Relaxed point defects in NaInCdBr2I2 (Pnma)

Each is one defect in a periodic cell, named by the atoms that it adds and removes. Nearby atoms may have rearranged, and its site needn't be the most stable one. Unless it was free, the lattice is the bulk crystal's, which may come from another functional.

In in place of one Na atom (Br16Cd8I16In9Na7, charge +2), relaxed in r2SCAN:
56
Lattice="0 9.3544 -7.209 0 9.3544 7.209 16.5398 0 0" pbc="T T T"
I 10.762 9.437 -5.656
Br 15.366 11.277 -5.623
I 2.193 9.274 -5.341
Br 7.217 11.677 -5.301
Br 7.026 7.007 -5.074
Cd 1.037 11.633 -4.06
In 12.323 11.759 -3.76
Na 8.294 9.315 -3.605
In 4.103 7.013 -3.33
Cd 15.519 7.184 -3.139
I 14.3 4.786 -2.334
I 14.145 9.383 -2.093
Br 9.519 11.69 -2.138
I 14.354 14.131 -2.097
Br 9.361 6.989 -1.934
Br 1.201 7.15 -1.697
I 5.786 4.774 -1.547
I 5.851 9.33 -1.509
Br 1.311 11.594 -1.494
I 5.869 14.035 -1.531
Br 1.217 2.109 -1.384
Cd 7.153 7.046 -0.478
Cd 7.084 16.348 -0.466
In 12.219 7.014 -0.438
In 12.009 16.326 -0.398
Na 0.025 4.897 -0.129
Na -0.001 9.353 -0.001
Na 16.515 13.811 0.128
In 4.533 2.383 0.39
In 4.321 11.688 0.433
Cd 9.46 2.355 0.459
Cd 9.39 11.66 0.471
Br 15.326 16.598 1.381
I 10.674 4.668 1.52
Br 15.226 7.112 1.49
I 10.689 9.374 1.501
I 10.764 13.928 1.538
Br 15.34 11.556 1.694
Br 7.182 11.719 1.927
I 2.187 4.576 2.094
Br 7.022 7.017 2.131
I 2.393 9.319 2.09
I 2.246 13.916 2.325
Cd 1.022 11.521 3.135
In 12.439 11.689 3.325
Na 8.272 4.677 3.6
Na 8.248 9.392 3.6
Na 8.271 14.031 3.602
In 4.219 6.949 3.756
Cd 15.507 7.073 4.057
Br 9.517 11.7 5.067
Br 9.325 7.029 5.293
I 14.35 9.432 5.335
Br 1.176 7.429 5.621
I 5.783 9.27 5.654
In 0.001 9.353 7.207

In in place of one Na atom (Br16Cd8I16In9Na7, charge +1, atomic moments summing to 0.7 μB), relaxed in r2SCAN:
56
Lattice="0 9.3544 -7.209 0 9.3544 7.209 16.5398 0 0" pbc="T T T"
I 10.735 9.432 -5.672
Br 15.348 11.527 -5.525
Br 7.193 11.669 -5.298
Br 7.013 7.014 -5.083
I 2.299 9.325 -5.148
Cd 1.028 11.649 -4.041
In 12.448 11.737 -3.824
Na 8.292 9.326 -3.605
In 4.057 6.999 -3.309
Cd 15.484 7.075 -3.132
I 14.205 4.757 -2.177
I 14.167 9.337 -2.111
Br 9.524 11.69 -2.133
I 14.27 14.139 -2.116
Br 9.376 7 -1.937
Br 1.165 7.07 -1.687
Br 1.253 2.333 -1.456
I 5.84 4.743 -1.513
I 5.876 9.31 -1.511
Br 1.295 11.643 -1.465
I 5.881 14.054 -1.521
Cd 7.174 7.027 -0.47
Cd 7.116 16.359 -0.471
In 12.239 7.02 -0.382
In 12.107 16.352 -0.384
Na 0.023 4.803 -0.066
Na 0 9.352 -0.002
Na 16.516 13.903 0.061
In 4.433 2.358 0.375
In 4.304 11.683 0.374
Cd 9.425 2.348 0.467
Cd 9.37 11.679 0.464
Br 15.29 16.375 1.449
I 10.661 4.65 1.516
Br 15.246 7.061 1.462
I 10.662 9.396 1.503
I 10.706 13.959 1.51
Br 15.377 11.635 1.683
Br 7.169 11.708 1.929
I 2.272 4.565 2.111
Br 7.018 7.016 2.128
I 2.376 9.371 2.106
I 2.334 13.949 2.169
Cd 1.059 11.631 3.124
In 12.484 11.701 3.305
Na 8.271 4.676 3.602
Na 8.247 9.381 3.6
Na 8.271 14.03 3.603
In 4.096 6.968 3.818
Cd 15.514 7.054 4.038
I 14.249 9.384 5.142
Br 9.53 11.69 5.079
Br 9.348 7.037 5.293
Br 1.196 7.176 5.519
I 5.805 9.275 5.669
In 0.004 9.353 7.205

In in place of one Cd atom (Br16Cd7I16In9Na8, charge +1), relaxed in r2SCAN:
56
Lattice="0 9.3544 -7.209 0 9.3544 7.209 16.5398 0 0" pbc="T T T"
I 10.639 9.405 -5.698
Br 7.14 11.691 -5.306
Br 6.988 6.996 -5.059
I 2.322 9.417 -5.038
In 1.066 11.693 -4.127
In 12.306 11.685 -3.772
Na 8.306 4.684 -3.596
Na 8.249 9.317 -3.609
In 4.043 6.918 -3.265
Cd 15.451 7.032 -3.139
I 14.159 4.727 -2.146
I 14.177 9.319 -2.087
Br 9.458 11.691 -2.145
I 14.161 14.072 -2.09
Br 9.397 7.009 -1.922
Br 1.148 7.031 -1.691
Br 1.148 16.344 -1.691
Br 1.165 11.692 -1.601
Br 1.264 2.342 -1.454
I 5.89 4.737 -1.496
I 5.856 9.275 -1.515
I 5.864 14.11 -1.517
Cd 7.214 7.04 -0.438
Cd 7.218 16.345 -0.438
In 12.258 7.005 -0.346
In 12.264 16.38 -0.349
Na 0.025 4.733 -0.128
Na 16.471 9.263 0.085
Na 16.472 14.121 0.081
In 4.46 2.339 0.292
Cd 9.37 2.335 0.437
In 4.428 11.692 0.393
Cd 9.377 11.694 0.469
I 10.637 4.616 1.519
Br 15.286 6.929 1.465
I 10.65 9.394 1.479
I 10.642 14.001 1.472
Br 15.288 16.451 1.467
Br 15.439 11.698 1.632
Br 15.424 2.343 1.761
Br 7.154 11.693 1.939
I 2.374 9.417 2.085
I 2.388 13.966 2.081
I 2.331 4.61 2.175
Br 6.988 7.033 2.151
Cd 1.075 11.696 3.151
In 12.557 11.694 3.23
Na 8.251 4.711 3.6
Na 8.306 9.348 3.613
In 4.047 7.116 3.944
Cd 15.454 6.993 4.068
I 14.176 9.305 5.057
Br 9.532 11.692 5.053
Br 9.399 7.022 5.285
I 5.889 9.293 5.715
Na 0.027 9.3 7.08

In in place of one Cd atom (Br16Cd7I16In9Na8, charge -1), relaxed in r2SCAN:
56
Lattice="0 9.3544 -7.209 0 9.3544 7.209 16.5398 0 0" pbc="T T T"
I 10.671 9.348 -5.791
Br 7.202 11.694 -5.257
I 2.248 9.425 -5.168
Br 7.08 7.035 -5.086
In 12.675 11.688 -4.241
In 0.285 11.677 -3.756
Na 8.283 4.698 -3.574
Na 8.286 9.4 -3.598
Na 8.296 13.989 -3.6
In 3.975 7.257 -3.369
Cd 15.595 7.148 -3.229
I 14.177 4.915 -2.256
I 14.295 9.409 -2.124
Br 9.575 11.689 -2.085
I 14.291 13.968 -2.123
Br 9.392 7.076 -1.924
Br 1.192 7.093 -1.678
Br 1.182 16.292 -1.685
Br 1.262 2.332 -1.462
I 5.861 4.777 -1.523
I 5.914 9.401 -1.427
I 5.941 13.986 -1.425
Br 1.642 11.698 -0.981
Cd 7.142 7.043 -0.486
Cd 7.148 16.356 -0.488
In 12.281 7.096 -0.414
In 12.29 16.292 -0.403
Na 16.474 4.641 -0.068
Na 0.128 9.398 0.057
Na 0.133 13.991 0.062
In 4.006 2.342 0.428
Cd 9.387 2.339 0.487
Cd 9.433 11.691 0.502
In 4.216 11.699 0.589
Br 14.822 2.336 0.931
I 10.669 4.684 1.418
Br 15.265 6.99 1.381
Br 15.271 16.388 1.394
I 10.761 9.416 1.564
I 10.752 13.971 1.567
Br 15.361 11.69 1.739
Br 7.294 11.686 2.026
I 2.237 4.604 2.061
Br 7.079 7.005 2.125
I 2.339 9.329 2.307
I 2.338 14.054 2.322
Cd 1.064 11.689 3.141
In 12.577 11.69 3.414
Na 8.282 9.338 3.641
In 3.968 6.78 3.858
Cd 15.588 6.867 3.964
I 14.184 9.11 4.94
Br 9.539 11.696 5.106
Br 9.399 6.975 5.284
I 5.842 9.254 5.684
Na 16.478 9.374 7.132
